Relaxed surfaces of SrCe2Cu4Ge4 (Immm)

Miller indices refer to the conventional cell with roughly a = 4.2 Å, b = 4.2 Å, c = 24.2 Å. A slab's termination, or an adsorbate's site, needn't be the most stable one. Unless it was free, the lattice is the bulk crystal's, which may come from another functional.

A (118) slab with Ce2Ge2Sr2 beyond the crystal's formula (Ce12Cu20Ge22Sr7, net moment 0.5 μB), relaxed in r2SCAN+rVV10:
61
Lattice="5.9901 0 0 3.0646 16.9875 0 0 0 29.464" pbc="T T F"
Ce 1.434 2.107 8.298
Sr 3.187 12.868 8.38
Ge 4.435 2.219 8.714
Ge 6.185 13.627 9.037
Cu 4.754 15.478 9.143
Ce 7.512 16.455 9.999
Sr 6.048 10.59 10.345
Ge 1.454 3.962 10.542
Ge 1.414 0.204 10.733
Cu 3.037 2.07 10.757
Cu 5.837 2.086 10.767
Ce 4.455 4.766 10.974
Cu 7.557 13.435 11.001
Ge 3.038 11.545 11.242
Ge 5.917 7.515 11.635
Cu 1.438 5.748 12.015
Ce 4.525 14.299 11.997
Sr 2.993 8.488 12.385
Cu 2.928 0.014 12.698
Cu 5.95 0.037 12.717
Ge 4.42 1.981 12.717
Ge 7.52 15.071 12.778
Cu 4.522 11.259 13.087
Ce 1.442 2.754 13.361
Ge 5.993 9.397 13.357
Ge 2.989 5.51 13.835
Ce 7.514 12.209 13.983
Cu 4.423 3.707 14.294
Sr 5.973 6.427 14.732
Cu 3.018 14.917 14.732
Cu 6.002 14.925 14.732
Ge 4.509 16.89 14.672
Ge 4.511 12.952 14.792
Cu 7.522 9.148 15.17
Ce 4.431 0.646 15.481
Ge 2.966 7.344 15.629
Ge 5.952 3.458 16.107
Ce 4.513 10.1 16.103
Cu 1.434 1.595 16.377
Ge 7.526 10.873 16.747
Cu 5.995 12.817 16.747
Ge 7.49 14.771 16.686
Cu 3.028 12.84 16.766
Sr 2.962 4.366 17.079
Cu 4.518 7.106 17.449
Ce 4.495 15.543 17.467
Ge 6.029 5.339 17.829
Ge 2.917 1.309 18.222
Ce 1.5 8.089 18.49
Cu 7.453 16.407 18.463
Cu 2.918 10.784 18.707
Cu 6.109 10.768 18.697
Ge 4.542 12.651 18.731
Ge 4.501 8.892 18.922
Sr 5.898 2.264 19.119
Ce 7.498 13.387 19.465
Cu 4.266 14.363 20.321
Ge 8.825 16.215 20.427
Ge 7.511 10.635 20.75
Sr 5.833 16.973 21.084
Ce 4.521 10.748 21.166

A (118) slab with Ce2Cu2Ge4Sr3 beyond the crystal's formula (Ce10Cu18Ge20Sr7, net moment 2.2 μB), relaxed in r2SCAN+rVV10:
55
Lattice="5.9901 0 0 3.0646 16.9875 0 0 0 28.3205" pbc="T T F"
Sr 0.335 0.342 7.94
Ge 3.305 1.004 8.61
Ce 4.342 3.712 9.47
Sr 6.16 14.86 9.806
Ge 7.467 8.243 9.883
Ge 1.391 4.154 10.019
Cu 2.696 6.219 10.199
Cu 6.148 6.258 10.212
Cu 4.617 0.682 10.522
Ce 4.494 9.061 10.546
Ge 3.148 15.79 10.704
Ge 5.979 11.793 11.091
Cu 7.467 9.994 11.437
Ce 1.528 1.515 11.466
Ge 4.428 6.171 11.888
Sr 3.067 12.742 11.859
Cu 2.883 4.241 12.062
Cu 5.998 4.253 12.078
Ge 4.483 2.313 12.255
Cu 4.615 15.489 12.558
Ce 1.451 7.015 12.831
Ge 6.108 13.643 12.839
Ge 3.025 9.731 13.261
Ce 7.587 16.453 13.528
Cu 4.446 7.863 13.589
Ge 1.452 4.146 14.049
Cu 2.92 2.165 14.163
Cu 6.031 2.15 14.157
Sr 6.008 10.651 14.16
Ge 1.508 0.169 14.271
Cu 7.569 13.44 14.731
Ce 4.428 4.85 14.792
Ge 3 11.572 15.06
Ge 5.908 7.659 15.481
Ce 4.574 14.288 15.489
Cu 1.41 5.814 15.763
Ge 4.467 2.002 16.066
Cu 2.953 0.062 16.243
Cu 0.077 0.074 16.259
Ge 7.587 15.131 16.433
Sr 2.958 8.561 16.462
Ce 1.433 2.8 16.854
Cu 4.549 11.309 16.884
Ge 6.036 9.509 17.23
Ge 2.877 5.513 17.617
Cu 4.333 3.633 17.799
Ce 7.521 12.242 17.775
Cu 5.867 15.045 18.108
Cu 3.329 15.083 18.121
Ge 1.569 0.161 18.301
Ge 4.548 13.06 18.437
Sr 5.855 6.442 18.514
Ce 4.609 0.603 18.85
Ge 5.646 3.312 19.711
Sr 2.625 3.973 20.381

A (118) slab with Ce4Cu2Ge6Sr3 beyond the crystal's formula (Ce12Cu18Ge22Sr7, net moment 0.1 μB), relaxed in r2SCAN+rVV10:
59
Lattice="5.9901 0 0 3.0646 16.9875 0 0 0 29.464" pbc="T T F"
Ce 1.395 2.211 8.292
Sr 3.307 13.017 8.472
Ge 4.393 2.255 8.732
Ge 6.273 13.693 9.18
Ce 7.391 16.47 10.031
Sr 6.096 10.602 10.351
Ge 1.419 3.976 10.549
Ge 1.378 0.092 10.633
Cu 2.942 2.036 10.752
Cu 5.849 2.034 10.75
Ce 4.431 4.742 10.983
Cu 7.624 13.439 11.078
Ge 3.098 11.562 11.258
Ge 5.934 7.529 11.63
Cu 1.435 5.757 12.028
Ce 4.554 14.319 11.995
Sr 3.015 8.493 12.396
Cu 2.87 0.021 12.665
Cu 5.963 0.042 12.674
Ge 4.397 1.957 12.684
Ge 7.521 15.091 12.816
Cu 4.568 11.265 13.108
Ce 1.422 2.753 13.344
Ge 6.022 9.396 13.368
Ge 2.982 5.508 13.846
Ce 7.532 12.221 13.998
Cu 4.416 3.691 14.261
Sr 5.973 6.427 14.732
Cu 3.056 14.912 14.732
Cu 5.964 14.93 14.732
Ge 4.495 16.899 14.659
Ge 4.525 12.943 14.805
Cu 7.53 9.163 15.203
Ce 4.414 0.633 15.466
Ge 2.973 7.346 15.618
Ge 5.923 3.458 16.096
Ce 4.533 10.101 16.12
Cu 1.387 1.589 16.356
Ge 7.49 14.751 16.648
Ge 7.548 10.897 16.78
Cu 3.086 12.833 16.799
Cu 5.983 12.812 16.79
Sr 2.94 4.362 17.068
Cu 4.521 7.097 17.436
Ce 4.466 15.523 17.469
Ge 6.012 5.325 17.834
Ge 2.858 1.292 18.206
Cu 7.386 16.403 18.386
Ce 1.524 8.113 18.481
Cu 3.014 10.818 18.712
Cu 6.097 10.821 18.714
Ge 4.577 12.762 18.831
Ge 4.536 8.879 18.915
Sr 5.85 2.252 19.113
Ce 7.619 13.371 19.433
Ge 8.737 16.149 20.284
Ge 7.552 10.599 20.732
Sr 5.713 16.824 20.992
Ce 4.561 10.644 21.172

A (118) slab with Sr2 beyond the crystal's formula (Ce10Cu20Ge20Sr7, net moment 2.4 μB), relaxed in r2SCAN+rVV10:
57
Lattice="5.9901 0 0 3.0646 16.9875 0 0 0 28.3205" pbc="T T F"
Sr 0.208 0 7.826
Ge 3.24 0.794 8.435
Cu 1.734 2.547 8.625
Ce 4.463 3.654 9.46
Sr 6.118 14.796 9.816
Ge 1.522 8.28 9.869
Ge 1.434 4.3 10.123
Cu 2.794 6.287 10.172
Cu 6.147 6.348 10.197
Cu 4.565 0.663 10.428
Ce 4.515 9.071 10.536
Ge 3.091 15.749 10.716
Ge 5.965 11.781 11.111
Cu 7.474 10.001 11.446
Ce 1.495 1.489 11.462
Ge 4.462 6.19 11.904
Sr 3.05 12.728 11.868
Cu 2.962 4.227 12.093
Cu 5.979 4.242 12.113
Ge 4.488 2.272 12.213
Cu 4.578 15.485 12.553
Ce 1.482 7.002 12.824
Ge 6.079 13.64 12.849
Ge 3.024 9.724 13.263
Ce 7.566 16.431 13.511
Cu 4.464 7.876 13.599
Ge 1.465 4.138 14.051
Cu 2.954 2.165 14.162
Cu 5.997 2.15 14.158
Sr 6.008 10.651 14.16
Ge 1.495 0.177 14.27
Cu 7.551 13.427 14.721
Ce 4.449 4.871 14.81
Ge 3.001 11.579 15.058
Ge 5.936 7.663 15.471
Ce 4.542 14.3 15.496
Cu 1.447 5.817 15.767
Ge 4.463 2.043 16.108
Cu 2.972 0.073 16.207
Cu 5.988 0.088 16.228
Ge 7.553 15.112 16.417
Sr 2.975 8.574 16.453
Ce 1.465 2.826 16.858
Cu 4.541 11.301 16.875
Ge 6.05 9.521 17.21
Ge 2.934 5.553 17.605
Ce 7.5 12.232 17.784
Cu 4.386 3.653 17.892
Cu 3.231 15.015 18.148
Cu 5.868 14.955 18.123
Ge 1.526 0.015 18.198
Sr 5.897 6.507 18.504
Ge 4.502 13.023 18.452
Ce 4.488 0.661 18.861
Cu 1.226 1.768 19.696
Ge 5.71 3.521 19.886
Sr 2.753 4.316 20.495

A (118) slab with Ce2Ge2Sr5 beyond the crystal's formula (Ce20Cu36Ge38Sr14, net moment 4.4 μB), relaxed in r2SCAN+rVV10:
108
Lattice="11.9803 0 0 3.0646 16.9875 0 0 0 28.3205" pbc="T T F"
Sr 6.359 0.368 7.937
Sr 0.371 0.377 7.951
Ge 3.34 1.02 8.603
Ge 9.329 0.981 8.606
Ce 4.344 3.725 9.456
Ce 10.306 3.716 9.457
Ge 7.33 8.253 9.683
Sr 12.166 14.839 9.814
Ge 13.415 8.197 9.852
Sr 6.183 14.991 9.88
Ge 1.363 4.095 9.975
Ge 7.386 4.144 10.007
Cu 2.653 6.165 10.211
Cu 6.132 6.223 10.185
Cu 12.115 6.209 10.192
Cu 8.655 6.279 10.183
Cu 4.642 0.684 10.521
Cu 10.605 0.662 10.534
Ce 4.39 8.816 10.51
Ce 10.512 9.021 10.54
Ge 3.158 15.768 10.71
Ge 9.168 15.779 10.691
Ge 11.957 11.773 11.126
Cu 13.464 9.984 11.409
Ce 1.516 1.509 11.482
Ce 7.523 1.509 11.464
Cu 7.495 9.706 11.478
Ge 4.416 6.117 11.896
Ge 10.408 6.159 11.877
Sr 9.01 12.718 11.879
Cu 2.853 4.22 12.037
Sr 3.094 12.759 11.96
Cu 6.013 4.23 12.07
Cu 8.86 4.233 12.059
Cu 11.98 4.249 12.06
Ge 4.478 2.308 12.243
Ge 10.466 2.307 12.251
Cu 4.612 15.518 12.589
Cu 10.613 15.475 12.558
Ce 1.417 6.998 12.836
Ce 7.431 6.983 12.817
Ge 6.122 13.696 12.834
Ge 12.082 13.619 12.858
Ge 3.066 9.76 13.198
Ge 9.02 9.743 13.283
Ce 13.576 16.45 13.543
Ce 7.597 16.459 13.547
Cu 4.466 7.878 13.553
Cu 10.439 7.858 13.585
Ge 1.447 4.122 14.028
Ge 7.439 4.14 14.057
Sr 6.004 10.704 14.108
Cu 11.999 2.149 14.16
Cu 2.942 2.166 14.16
Cu 6.022 2.152 14.151
Cu 8.919 2.163 14.17
Sr 12.001 10.599 14.213
Ge 1.514 0.193 14.292
Ge 7.501 0.175 14.264
Cu 7.567 13.445 14.735
Ce 10.408 4.844 14.774
Ce 4.429 4.853 14.778
Cu 13.539 13.425 14.767
Ge 8.985 11.56 15.037
Ge 2.959 11.543 15.123
Ge 11.883 7.606 15.487
Ge 5.924 7.684 15.462
Ce 4.608 14.305 15.485
Ce 10.574 14.319 15.503
Cu 1.413 5.784 15.731
Cu 7.393 5.828 15.763
Ge 4.475 2.008 16.07
Ge 10.462 2.007 16.078
Cu 0.108 0.095 16.284
Cu 2.96 0.066 16.261
Cu 6.081 0.082 16.261
Cu 8.927 0.085 16.25
Sr 2.931 8.544 16.361
Sr 8.995 8.585 16.441
Ge 7.597 15.143 16.444
Ge 13.589 15.186 16.424
Ce 1.444 2.806 16.839
Cu 10.511 11.596 16.843
Ce 7.418 2.806 16.856
Cu 4.542 11.319 16.912
Ge 6.048 9.529 17.195
Ge 2.867 5.535 17.611
Ge 8.837 5.523 17.63
Cu 10.299 3.631 17.8
Cu 4.336 3.653 17.786
Ce 7.493 12.282 17.78
Ce 13.615 12.487 17.811
Cu 9.35 15.023 18.138
Cu 3.372 15.138 18.11
Cu 5.89 15.094 18.128
Cu 11.873 15.08 18.135
Ge 1.597 0.22 18.345
Ge 7.555 0.171 18.314
Sr 11.822 6.312 18.441
Sr 5.839 6.463 18.506
Ge 4.59 13.106 18.469
Ge 10.675 13.05 18.637
Ce 4.635 0.599 18.864
Ce 10.596 0.59 18.864
Ge 5.612 3.334 19.715
Ge 11.601 3.295 19.718
Sr 2.589 3.938 20.369
Sr 8.582 3.947 20.384

A (118) slab with Ce2Cu2Ge2Sr3 beyond the crystal's formula (Ce20Cu38Ge38Sr12, net moment 5 μB), relaxed in r2SCAN+rVV10:
108
Lattice="5.9901 0 0 0.139 33.975 0 0 0 28.3205" pbc="T T F"
Sr 0.347 33.959 7.83
Ge 3.241 0.782 8.44
Cu 1.73 2.533 8.63
Ce 4.459 3.648 9.457
Ce 1.577 20.786 9.584
Sr 0.17 14.772 9.806
Sr 3.195 31.775 9.828
Ge 1.516 8.273 9.858
Ge 4.617 25.241 9.915
Ge 4.576 21.147 9.986
Ge 1.429 4.291 10.122
Cu 0.156 6.34 10.187
Cu 2.789 6.281 10.167
Cu 3.302 23.246 10.227
Cu 5.838 23.216 10.199
Cu 4.564 0.653 10.433
Ce 4.51 9.061 10.519
Ge 3.157 15.741 10.55
Ce 1.619 26.023 10.567
Cu 1.765 17.596 10.652
Ge 0.169 32.729 10.725
Ge 5.969 11.784 11.077
Ge 3.046 28.757 11.136
Cu 1.485 10.007 11.424
Ce 1.494 1.485 11.466
Ce 4.558 18.515 11.493
Cu 4.554 26.977 11.469
Sr 3.059 12.741 11.844
Ge 4.461 6.188 11.895
Ge 1.566 23.163 11.905
Sr 0.13 29.707 11.877
Cu 2.965 4.222 12.089
Cu 5.971 4.236 12.112
Cu 3.168 21.253 12.083
Cu 5.947 21.275 12.101
Ge 4.487 2.264 12.214
Ge 1.536 19.341 12.217
Cu 4.591 15.521 12.471
Cu 1.655 32.467 12.563
Ce 1.48 7.002 12.812
Ge 0.08 13.638 12.825
Ce 4.561 23.989 12.855
Ge 3.156 30.62 12.864
Ge 3.016 9.727 13.246
Ge 0.116 26.71 13.28
Ce 1.561 16.424 13.52
Ce 4.641 33.416 13.517
Cu 4.457 7.879 13.585
Cu 1.558 24.856 13.61
Ge 1.464 4.14 14.046
Sr 5.993 10.656 14.132
Cu 3.065 19.133 14.146
Ge 4.534 21.124 14.094
Cu 0.009 2.15 14.157
Cu 2.951 2.165 14.164
Ge 4.555 17.166 14.227
Cu 6.025 19.157 14.175
Sr 3.096 27.634 14.188
Ge 1.496 0.175 14.275
Cu 1.541 13.435 14.71
Cu 4.632 30.412 14.735
Ce 4.448 4.875 14.803
Ce 1.538 21.867 14.8
Ge 2.983 11.58 15.041
Ge 6.074 28.563 15.075
Ge 5.934 7.67 15.456
Ce 4.528 14.301 15.466
Ge 3.02 24.652 15.496
Ce 1.62 31.289 15.508
Cu 1.444 5.823 15.757
Cu 4.498 22.769 15.85
Ge 4.464 2.051 16.106
Ge 1.564 18.949 16.103
Cu 2.979 0.079 16.209
Cu 5.985 0.093 16.232
Cu 3.143 17.015 16.22
Cu 5.921 17.037 16.237
Sr 2.969 8.583 16.443
Ge 1.533 15.127 16.416
Ge 4.628 32.102 16.426
Sr 6.031 25.549 16.476
Ce 4.531 19.775 16.827
Ce 1.466 2.83 16.854
Cu 4.535 11.313 16.851
Cu 1.615 28.284 16.897
Ge 0.053 9.533 17.184
Ge 3.12 26.506 17.244
Ge 2.93 5.561 17.595
Cu 1.335 20.694 17.669
Ce 1.48 12.267 17.753
Ge 5.932 22.549 17.77
Ce 4.58 29.23 17.801
Cu 4.386 3.662 17.888
Cu 5.788 15.044 18.093
Cu 3.251 15.074 18.122
Cu 2.943 31.95 18.133
Ge 1.531 0.024 18.198
Cu 0.31 32.009 18.154
Ge 4.513 17.143 18.334
Ge 4.473 13.05 18.405
Sr 5.895 6.516 18.492
Sr 2.93 23.518 18.514
Ge 1.583 30.017 18.463
Ce 1.522 17.504 18.736
Ce 4.492 0.667 18.864
Cu 1.231 1.783 19.69
Ge 5.71 3.533 19.881
Sr 2.752 4.331 20.49

A (118) slab with Ce2Cu2Ge2Sr beyond the crystal's formula (Ce12Cu22Ge22Sr6), relaxed in r2SCAN+rVV10:
62
Lattice="5.9901 0 0 3.0646 16.9875 0 0 0 27.3406" pbc="T T F"
Ce 1.471 1.622 8.046
Ge 4.525 6.102 8.321
Sr 3.122 12.67 8.277
Ge 4.47 2.008 8.441
Cu 5.743 4.08 8.635
Cu 3.206 4.112 8.659
Ce 1.539 6.905 8.936
Ge 6.12 13.654 9.026
Cu 4.711 15.498 9.11
Ge 2.941 9.646 9.538
Cu 4.476 7.868 9.846
Ce 7.525 16.386 9.99
Ge 1.473 4.041 10.332
Sr 6.02 10.622 10.271
Cu 3.08 2.134 10.534
Cu 5.842 2.16 10.555
Ge 1.438 0.228 10.713
Cu 7.545 13.387 10.96
Ce 4.478 4.884 11.277
Ge 3.005 11.496 11.297
Ge 6.061 7.624 11.636
Cu 1.496 5.753 12.002
Ce 4.521 14.278 11.959
Ge 4.437 1.983 12.562
Sr 3.05 8.499 12.582
Cu 5.943 0.006 12.678
Ge 7.516 15.023 12.727
Cu 6.024 16.985 12.665
Cu 4.554 11.292 13.093
Ce 1.439 2.723 13.224
Ge 6.072 9.49 13.417
Ge 2.894 5.478 13.923
Ce 7.527 12.243 14.118
Cu 4.412 3.676 14.248
Ge 4.515 16.931 14.617
Cu 3.024 14.959 14.666
Cu 6.007 14.969 14.679
Sr 5.916 6.469 14.756
Ge 4.529 12.983 14.78
Cu 7.47 9.214 15.337
Ce 4.447 0.692 15.386
Ge 2.905 7.343 15.703
Ge 5.962 3.473 16.044
Ce 4.489 10.082 16.063
Cu 1.422 1.581 16.382
Ge 7.529 14.739 16.631
Cu 3.123 12.807 16.787
Cu 5.887 12.832 16.808
Ge 7.492 10.925 17.009
Sr 2.947 4.347 17.07
Ce 4.507 15.566 17.353
Cu 4.49 7.1 17.493
Ge 6.026 5.323 17.8
Cu 7.319 16.459 18.232
Ge 2.846 1.317 18.317
Ce 7.426 8.063 18.403
Cu 3.222 10.886 18.705
Cu 5.76 10.853 18.683
Ge 4.496 12.957 18.901
Ge 4.44 8.864 19.022
Sr 5.845 2.3 19.064
Ce 7.495 13.343 19.298

A (118) slab with Ce4Cu2Ge4Sr beyond the crystal's formula (Ce12Cu18Ge20Sr5, net moment 0.1 μB), relaxed in r2SCAN+rVV10:
55
Lattice="5.9901 0 0 3.0646 16.9875 0 0 0 29.464" pbc="T T F"
Ce 1.455 2.241 8.274
Ge 4.452 2.248 8.743
Ce 7.513 16.518 10.051
Sr 6.124 10.533 10.388
Ge 1.468 4.002 10.53
Ge 1.451 0.037 10.552
Cu 2.943 2.016 10.741
Cu 5.956 2.018 10.745
Ce 4.467 4.72 10.984
Ge 3.147 11.526 11.111
Cu 7.701 13.347 11.229
Ge 5.935 7.522 11.64
Cu 1.446 5.757 12.033
Ce 4.512 14.324 12.076
Sr 3.012 8.492 12.392
Cu 0.035 0.053 12.632
Cu 2.863 0.069 12.643
Ge 4.444 1.967 12.646
Ge 7.482 15.131 12.767
Cu 4.551 11.304 13.06
Ce 1.457 2.753 13.336
Ge 5.99 9.396 13.388
Ge 2.986 5.505 13.851
Ce 7.516 12.2 14.034
Cu 4.432 3.688 14.255
Ge 4.494 16.882 14.647
Sr 5.973 6.427 14.732
Cu 2.995 14.912 14.717
Cu 6.025 14.929 14.747
Ge 4.526 12.96 14.817
Cu 7.514 9.167 15.209
Ce 4.429 0.654 15.43
Ge 2.969 7.349 15.613
Ge 5.956 3.458 16.076
Ce 4.498 10.101 16.128
Cu 1.404 1.551 16.404
Ge 7.529 14.711 16.697
Ge 7.501 10.888 16.818
Cu 3.093 12.785 16.821
Cu 5.92 12.801 16.832
Sr 2.943 4.362 17.072
Cu 4.509 7.097 17.431
Ce 4.508 15.518 17.388
Ge 6.011 5.333 17.824
Cu 7.309 16.495 18.235
Ge 2.808 1.328 18.353
Ce 1.488 8.135 18.48
Cu 3.012 10.838 18.723
Cu 5.989 10.836 18.719
Ge 4.487 8.853 18.934
Ge 4.504 12.817 18.912
Sr 5.822 2.321 19.076
Ce 7.497 13.324 19.413
Ge 7.494 10.606 20.722
Ce 4.5 10.613 21.19

A (118) slab with Ce2Cu2Ge2Sr5 beyond the crystal's formula (Ce20Cu38Ge38Sr14, net moment 4.6 μB), relaxed in r2SCAN+rVV10:
110
Lattice="11.9803 0 0 3.0646 16.9875 0 0 0 28.3205" pbc="T T F"
Sr 6.194 0.019 7.855
Sr 0.318 0.287 7.906
Ge 9.255 0.818 8.417
Ge 3.27 0.952 8.629
Cu 7.721 2.553 8.629
Ce 4.402 3.648 9.426
Ce 10.374 3.727 9.49
Ge 7.341 8.312 9.653
Sr 12.145 14.806 9.813
Ge 13.455 8.206 9.862
Sr 6.124 14.933 9.898
Ge 1.419 4.11 9.998
Ge 7.391 4.301 10.123
Cu 2.711 6.172 10.183
Cu 12.162 6.224 10.192
Cu 6.099 6.318 10.162
Cu 8.695 6.373 10.165
Cu 10.544 0.684 10.44
Cu 4.62 0.639 10.519
Ce 4.401 8.86 10.514
Ce 10.531 9.029 10.533
Ge 9.116 15.714 10.73
Ge 3.105 15.777 10.702
Ge 11.95 11.772 11.135
Ce 7.486 1.493 11.449
Cu 13.471 9.995 11.41
Ce 1.516 1.496 11.468
Cu 7.502 9.716 11.482
Ge 4.428 6.14 11.9
Ge 10.436 6.165 11.862
Sr 8.99 12.693 11.885
Cu 2.9 4.214 12.04
Sr 3.079 12.761 11.961
Cu 5.967 4.223 12.106
Cu 8.908 4.221 12.109
Cu 12.006 4.248 12.074
Ge 4.482 2.284 12.241
Ge 10.477 2.283 12.219
Cu 4.57 15.518 12.579
Cu 10.594 15.463 12.564
Ce 1.443 6.995 12.832
Ce 7.447 6.978 12.809
Ge 6.094 13.697 12.845
Ge 12.071 13.615 12.868
Ge 3.065 9.759 13.202
Ge 9.017 9.729 13.294
Ce 7.583 16.445 13.54
Ce 13.565 16.438 13.531
Cu 4.474 7.886 13.556
Cu 10.465 7.86 13.573
Ge 1.468 4.121 14.03
Cu 8.934 2.165 14.149
Cu 11.988 2.157 14.148
Ge 7.437 4.136 14.066
Sr 6.003 10.708 14.108
Cu 2.952 2.158 14.173
Cu 6.007 2.15 14.171
Sr 12.002 10.594 14.212
Ge 1.492 0.194 14.29
Ge 7.503 0.179 14.254
Cu 7.54 13.443 14.747
Ce 4.441 4.865 14.789
Ce 10.423 4.858 14.781
Cu 13.531 13.416 14.764
Ge 8.988 11.574 15.027
Ge 2.96 11.544 15.119
Ge 11.911 7.606 15.476
Ge 5.935 7.688 15.452
Ce 4.581 14.308 15.489
Ce 10.558 14.325 15.512
Cu 1.455 5.784 15.742
Cu 7.411 5.84 15.756
Ge 4.463 2.032 16.101
Ge 10.459 2.031 16.079
Cu 2.935 0.068 16.246
Cu 6.033 0.094 16.211
Cu 8.974 0.092 16.214
Cu 0.06 0.101 16.281
Sr 2.946 8.542 16.36
Sr 9.015 8.61 16.436
Ge 13.577 15.163 16.421
Ge 7.569 15.138 16.458
Cu 10.504 11.587 16.839
Ce 1.444 2.819 16.853
Ce 7.455 2.822 16.871
Cu 4.534 11.308 16.91
Ge 6.055 9.53 17.186
Ge 2.919 5.525 17.619
Ge 8.889 5.589 17.59
Cu 10.32 3.676 17.801
Ce 7.474 12.273 17.788
Ce 13.604 12.443 17.806
Cu 4.397 3.631 17.881
Cu 3.314 15.13 18.137
Cu 5.843 15.079 18.129
Ge 7.55 0.014 18.197
Cu 9.31 14.929 18.156
Cu 11.906 14.985 18.159
Ge 1.541 0.205 18.322
Sr 11.882 6.369 18.422
Sr 5.86 6.497 18.508
Ge 4.55 13.096 18.458
Ge 10.664 12.991 18.667
Ce 4.567 0.588 18.83
Ce 10.539 0.667 18.894
Cu 7.22 1.762 19.692
Ge 11.671 3.363 19.691
Ge 5.685 3.497 19.904
Sr 2.642 4.028 20.415
Sr 8.747 4.296 20.465

A (118) slab with Ce2Cu2Ge2Sr3 beyond the crystal's formula (Ce10Cu18Ge18Sr7, net moment 2.1 μB), relaxed in r2SCAN+rVV10:
53
Lattice="5.9901 0 0 3.0646 16.9875 0 0 0 28.3205" pbc="T T F"
Sr 0.425 0.399 7.941
Ge 3.394 0.969 8.582
Ce 4.304 3.7 9.441
Ge 7.298 8.202 9.703
Sr 6.228 14.954 9.887
Ge 1.353 4.079 9.956
Cu 2.614 6.199 10.191
Cu 6.1 6.171 10.164
Cu 4.654 0.668 10.527
Ce 4.38 8.798 10.498
Ge 3.217 15.772 10.693
Cu 7.481 9.771 11.425
Ce 1.527 1.498 11.477
Ge 4.393 6.102 11.878
Cu 2.827 4.21 12.032
Cu 6.003 4.228 12.05
Sr 3.094 12.768 11.997
Ge 4.474 2.3 12.239
Cu 4.645 15.503 12.596
Ce 1.396 6.977 12.821
Ge 6.149 13.671 12.856
Ge 3.07 9.788 13.19
Cu 4.439 7.866 13.536
Ce 7.603 16.453 13.56
Ge 1.437 4.115 14.036
Cu 6 2.148 14.156
Cu 2.951 2.168 14.165
Sr 6.008 10.651 14.16
Ge 1.524 0.2 14.284
Ce 4.412 4.85 14.761
Cu 7.576 13.436 14.784
Ge 2.955 11.515 15.131
Ge 5.866 7.632 15.464
Ce 4.629 14.326 15.499
Cu 1.379 5.8 15.725
Ge 4.476 2.015 16.081
Cu 0.134 0.105 16.288
Cu 2.947 0.087 16.271
Sr 2.931 8.534 16.323
Ge 7.622 15.201 16.443
Ce 1.433 2.817 16.844
Cu 4.534 11.532 16.896
Ge 2.808 5.531 17.628
Cu 4.296 3.647 17.793
Ce 7.635 12.505 17.823
Cu 3.411 15.103 18.129
Cu 5.915 15.131 18.157
Ge 1.607 0.236 18.365
Sr 5.787 6.349 18.434
Ge 4.717 13.1 18.617
Ce 4.647 0.615 18.879
Ge 5.556 3.346 19.739
Sr 2.535 3.916 20.379

A (118) slab with Ce4Ge4Sr beyond the crystal's formula (Ce12Cu16Ge20Sr5, net moment 0.1 μB), relaxed in r2SCAN+rVV10:
53
Lattice="5.9901 0 0 3.0646 16.9875 0 0 0 29.464" pbc="T T F"
Ce 1.433 2.252 8.275
Ge 4.43 2.257 8.737
Ce 7.497 16.553 10.061
Ge 1.444 4.012 10.532
Sr 6.153 10.569 10.465
Ge 1.432 0.041 10.564
Cu 2.924 2.03 10.736
Cu 5.935 2.03 10.745
Ce 4.445 4.73 10.99
Ge 3.148 11.652 11.281
Ge 5.944 7.555 11.639
Cu 1.441 5.776 12.025
Ce 4.434 14.354 12.125
Sr 3.022 8.511 12.411
Cu 2.878 0.028 12.637
Cu 5.969 0.04 12.632
Ge 4.42 1.952 12.646
Ge 7.482 15.044 12.705
Cu 4.582 11.318 13.122
Ce 1.448 2.741 13.334
Ge 6.004 9.413 13.422
Ge 2.982 5.511 13.843
Ce 7.535 12.231 14.022
Cu 4.414 3.682 14.234
Ge 4.484 16.853 14.609
Sr 5.973 6.427 14.732
Cu 2.944 14.92 14.734
Cu 6.076 14.922 14.73
Ge 4.536 12.989 14.855
Cu 7.531 9.172 15.23
Ce 4.41 0.623 15.442
Ge 2.973 7.344 15.621
Ge 5.942 3.442 16.042
Ce 4.508 10.113 16.13
Cu 1.373 1.537 16.342
Ge 7.526 10.902 16.818
Cu 3.078 12.827 16.827
Cu 5.976 12.815 16.833
Ge 7.528 14.798 16.759
Sr 2.933 4.343 17.053
Ce 4.586 15.487 17.339
Cu 4.515 7.078 17.439
Ge 6.002 5.3 17.825
Ge 2.808 1.202 18.183
Ce 1.51 8.125 18.474
Cu 3.031 10.824 18.729
Cu 6.011 10.824 18.719
Ge 4.511 8.842 18.932
Ge 4.523 12.813 18.9
Sr 5.793 2.286 18.999
Ce 7.513 13.289 19.403
Ge 7.516 10.597 20.728
Ce 4.522 10.603 21.189
